Relaxed point defects in Ti3Sc2Si4 (Pnma)

Each is one defect in a periodic cell, named by the atoms that it adds and removes. Nearby atoms may have rearranged, and its site needn't be the most stable one. Unless it was free, the lattice is the bulk crystal's, which may come from another functional.

One Sc vacancy (Sc15Si32Ti24, net moment 7.3 μB), relaxed in r2SCAN:
71
Lattice="-6.6722 0 6.8291 0 0 13.6581 0 13.0027 27.3162" pbc="T T T"
Sc -0.034 1.245 4.618
Si -5.613 0.521 7.057
Ti -1.127 1.648 8.003
Ti -4.436 1.642 9.039
Si -2.205 0.53 10.049
Ti -2.258 3.242 10.203
Sc -0.048 5.274 11.438
Sc -3.358 1.247 12.47
Si -1.374 3.215 12.737
Ti -5.601 3.245 13.716
Si -5.584 0.515 13.918
Si -3.102 3.247 14.466
Ti -1.092 1.65 14.862
Ti -1.109 4.849 14.852
Ti -4.464 1.63 15.925
Ti -4.459 4.85 15.892
Si -6.45 3.229 16.288
Si -2.224 0.512 16.828
Si -2.254 5.981 16.827
Ti -2.278 3.244 17.026
Si -4.749 3.271 17.992
Sc -0.038 5.254 18.267
Sc -3.384 1.248 19.276
Sc -3.38 5.261 19.294
Si -1.393 3.255 19.569
Si -1.09 7.022 20.247
Ti -5.607 3.257 20.537
Si -5.592 5.993 20.733
Si -3.101 3.259 21.285
Ti -1.096 4.844 21.691
Sc -3.306 7.751 21.675
Ti -4.448 4.859 22.707
Si -1.949 9.753 22.978
Si -6.433 3.252 23.109
Si -2.258 5.987 23.652
Si -4.425 7.026 24.146
Si -0.239 9.761 24.696
Si -4.723 3.248 24.817
Ti -2.237 8.155 25.091
Sc -3.37 5.245 26.128
Ti -5.57 8.144 26.132
Si -3.586 9.742 26.52
Si -1.093 7.027 27.075
Ti -1.074 9.76 27.26
Si -5.589 5.978 27.562
Si -5.292 9.76 28.234
Sc -3.306 7.75 28.509
Sc -3.274 11.751 28.486
Sc -6.641 7.748 29.535
Si -1.946 9.742 29.818
Ti -4.41 9.747 30.775
Si -4.32 12.423 30.948
Si -4.424 7.027 30.97
Si -0.233 9.736 31.529
Ti -2.24 8.148 31.929
Ti -2.2 11.339 31.924
Ti -5.574 8.157 32.946
Ti -5.565 11.393 32.916
Si -3.581 9.764 33.337
Si -1.072 12.473 33.909
Ti -1.075 9.753 34.096
Si -5.288 9.764 35.044
Sc -3.297 11.773 35.34
Sc -6.635 7.752 36.363
Sc -6.64 11.749 36.369
Ti -4.41 9.758 37.604
Si -4.415 12.491 37.792
Ti -2.263 11.332 38.753
Ti -5.573 11.352 39.77
Si -1.089 12.505 40.703
Sc -6.626 11.785 43.229

One Ti vacancy (Sc16Si32Ti23, net moment 7.3 μB), relaxed in r2SCAN:
71
Lattice="-6.6722 0 6.8291 0 0 13.6581 0 13.0027 27.3162" pbc="T T T"
Sc -0.031 1.236 4.605
Si -5.587 0.521 7.078
Ti -1.105 1.651 8.028
Ti -4.424 1.652 9.049
Si -2.246 0.513 10.004
Ti -2.261 3.256 10.195
Sc -0.028 1.248 11.432
Sc -0.035 5.253 11.431
Sc -3.369 1.242 12.468
Si -1.376 3.243 12.744
Ti -5.598 3.245 13.696
Si -5.586 0.52 13.9
Si -3.099 3.255 14.456
Ti -1.108 1.647 14.852
Ti -1.095 4.846 14.856
Ti -4.449 4.881 15.835
Ti -4.431 1.641 15.877
Si -6.423 3.254 16.264
Si -2.246 0.51 16.836
Si -2.243 5.991 16.823
Ti -2.259 3.249 17.015
Si -4.715 3.258 17.974
Sc -0.037 5.246 18.261
Sc -3.37 1.255 19.295
Sc -3.362 5.252 19.296
Si -1.385 3.244 19.572
Si -1.083 7.039 20.223
Ti -5.591 3.251 20.537
Si -5.582 5.976 20.729
Si -3.093 3.271 21.302
Ti -1.071 4.863 21.656
Sc -3.293 7.75 21.685
Ti -4.469 4.881 22.745
Si -1.961 9.769 22.988
Si -6.427 3.241 23.105
Si -2.269 5.97 23.65
Si -4.393 7.079 24.223
Si -0.241 9.775 24.703
Si -4.719 3.237 24.817
Ti -2.192 8.152 25.07
Sc -3.357 5.232 26.115
Si -3.617 9.718 26.499
Si -1.095 7.009 27.061
Ti -1.099 9.732 27.271
Si -5.593 5.997 27.51
Si -5.293 9.762 28.239
Sc -3.302 7.754 28.519
Sc -3.307 11.744 28.507
Sc -6.648 7.749 29.561
Si -1.922 9.748 29.835
Ti -4.406 9.751 30.775
Si -4.439 7.008 30.984
Si -4.409 12.474 30.984
Si -0.187 9.616 31.583
Ti -2.296 8.151 31.933
Ti -2.204 11.324 31.928
Ti -5.583 8.153 32.947
Ti -5.576 11.357 32.954
Si -3.588 9.762 33.354
Si -1.084 12.48 33.904
Ti -1.079 9.732 34.088
Si -5.299 9.755 35.057
Sc -3.309 11.775 35.332
Sc -6.628 7.735 36.329
Sc -6.642 11.741 36.376
Ti -4.423 9.738 37.605
Si -4.441 12.489 37.804
Ti -2.266 11.341 38.766
Ti -5.566 11.332 39.782
Si -1.084 12.475 40.732
Sc -6.629 11.765 43.203

One Si vacancy (Sc16Si31Ti24, net moment 11.2 μB), relaxed in r2SCAN:
71
Lattice="-6.6722 0 6.8291 0 0 13.6581 0 13.0027 27.3162" pbc="T T T"
Sc -0.016 1.233 4.585
Ti -1.083 1.647 8.021
Ti -4.425 1.629 8.987
Si -2.231 0.516 9.995
Ti -2.246 3.239 10.181
Sc -0.02 5.273 11.428
Sc -0.032 1.244 11.452
Sc -3.367 1.241 12.451
Si -1.363 3.251 12.738
Ti -5.573 3.246 13.703
Si -5.573 0.512 13.899
Si -3.064 3.233 14.46
Ti -1.05 1.596 14.804
Ti -1.087 4.855 14.855
Ti -4.436 1.649 15.881
Ti -4.414 4.848 15.871
Si -6.414 3.253 16.277
Si -2.248 0.535 16.82
Si -2.236 5.991 16.828
Ti -2.239 3.244 17.024
Si -4.705 3.253 17.991
Sc -0.017 5.245 18.253
Sc -3.334 1.265 19.288
Sc -3.351 5.261 19.294
Si -1.356 3.245 19.564
Si -1.095 7.015 20.243
Ti -5.572 3.32 20.541
Si -5.57 6.019 20.735
Si -3.076 3.248 21.274
Ti -1.091 4.845 21.683
Sc -3.314 7.758 21.675
Ti -4.432 4.852 22.702
Si -1.945 9.729 23.003
Si -6.416 3.221 23.071
Si -2.241 5.984 23.655
Si -4.424 7.018 24.146
Si -0.251 9.783 24.73
Si -4.705 3.235 24.791
Ti -2.235 8.15 25.104
Sc -3.362 5.241 26.123
Ti -5.586 8.148 26.12
Si -3.594 9.742 26.525
Si -1.091 7.026 27.079
Ti -1.089 9.762 27.284
Si -5.576 5.977 27.559
Si -5.308 9.751 28.23
Sc -3.311 7.748 28.51
Sc -3.344 11.755 28.52
Sc -6.64 7.749 29.546
Sc -0.017 11.762 29.525
Si -1.975 9.756 29.824
Ti -4.43 9.77 30.793
Si -4.432 7.022 30.98
Si -4.445 12.493 31.025
Si -0.261 9.752 31.534
Ti -2.256 8.161 31.935
Ti -2.244 11.365 31.928
Ti -5.583 8.172 32.953
Ti -5.609 11.409 33.028
Si -3.601 9.772 33.346
Si -1.079 12.487 33.894
Ti -1.089 9.749 34.099
Si -5.299 9.773 35.074
Sc -3.229 11.709 35.368
Sc -6.647 7.758 36.377
Ti -4.42 9.741 37.615
Si -4.461 12.486 37.762
Ti -2.289 11.345 38.744
Ti -5.574 11.352 39.761
Si -1.16 12.473 40.705
Sc -6.646 11.758 43.201
